Relaxed surfaces of AcLaN2 (Cm)

Miller indices refer to the conventional cell with roughly a = 6.5 Å, b = 3.9 Å, c = 6.5 Å, beta = 107.3°. A slab's termination, or an adsorbate's site, needn't be the most stable one. Unless it was free, the lattice is the bulk crystal's, which may come from another functional.

A (10-1) slab (6 Ac, 6 La and 12 N atoms), relaxed in r2SCAN+rVV10 with the first 8 atoms held:
24
Lattice="3.8789 0 0 0 7.7591 0 0 0 29.0498" pbc="T T F"
N 0 0.339 13.174
La 1.939 1.921 13.188
N 0 4.129 13.239
Ac 1.939 5.812 13.212
N 1.939 2.276 15.811
La 0 3.858 15.825
Ac 0 7.749 15.849
N 1.939 6.066 15.876
Ac 1.939 1.917 7.897
La 1.939 5.818 8.002
N 0 0.274 8.132
N 0 4.249 8.095
N 1.939 2.027 10.44
N 1.939 6 10.424
Ac 0 3.84 10.544
La 0 7.749 10.507
Ac 1.939 1.932 18.516
La 1.939 5.774 18.517
N 0 0.087 18.617
N 0 4.047 18.598
N 1.939 6.156 20.894
N 1.939 2.242 20.965
La 0 7.713 21.02
Ac 0 3.888 21.168

A (010) slab (7 Ac, 7 La and 14 N atoms), relaxed in r2SCAN+rVV10:
28
Lattice="6.5441 0 0 -1.9504 6.2531 0 0 0 27.4368" pbc="T T F"
Ac -1.708 6.249 7.922
La 2.446 3.191 8.087
N 4.278 1.9 8.361
N 0.178 4.835 8.371
N 3.639 4.849 9.55
N 1.216 1.639 9.554
Ac 3.403 0.075 9.83
La -0.879 3.181 9.777
Ac -1.887 6.21 11.744
N 4.438 1.954 11.931
La 2.384 3.109 11.872
N 0.217 4.956 11.907
Ac 3.348 0.05 13.718
N 1.345 1.864 13.718
La -0.912 3.189 13.718
N 3.571 4.796 13.718
N 4.438 1.954 15.506
N 0.217 4.956 15.53
La 2.384 3.109 15.564
Ac -1.887 6.21 15.692
Ac 3.403 0.075 17.607
La -0.879 3.181 17.66
N 1.216 1.639 17.883
N 3.639 4.849 17.887
N 4.278 1.9 19.075
N 0.178 4.835 19.066
La 2.446 3.191 19.35
Ac -1.708 6.249 19.515

A (10-1) slab (8 Ac, 8 La and 16 N atoms), relaxed in r2SCAN+rVV10 with the first 8 atoms held:
32
Lattice="3.8789 0 0 0 7.7591 0 0 0 34.3238" pbc="T T F"
N 1.939 2.276 15.811
La 0 3.858 15.825
Ac 0 7.749 15.849
N 1.939 6.066 15.876
N 0 4.213 18.448
N 0 0.244 18.513
Ac 1.939 1.927 18.486
La 1.939 5.796 18.462
Ac 1.939 1.94 7.906
La 1.939 5.839 8.024
N 0 4.26 8.12
N 0 0.29 8.154
N 1.939 2.049 10.435
N 1.939 6.027 10.434
La 0 0.023 10.519
Ac 0 3.853 10.562
N 0 0.409 13.215
La 1.939 1.944 13.215
Ac 1.939 5.831 13.206
N 0 4.176 13.282
N 1.939 6.212 21.025
N 1.939 2.227 21.108
Ac 0 3.883 21.139
La 0 7.749 21.07
La 1.939 1.901 23.781
Ac 1.939 5.835 23.772
N 0 0.181 23.879
N 0 3.987 23.889
N 1.939 2.279 26.148
N 1.939 6.125 26.214
La 0 3.848 26.278
Ac 0 0.02 26.43
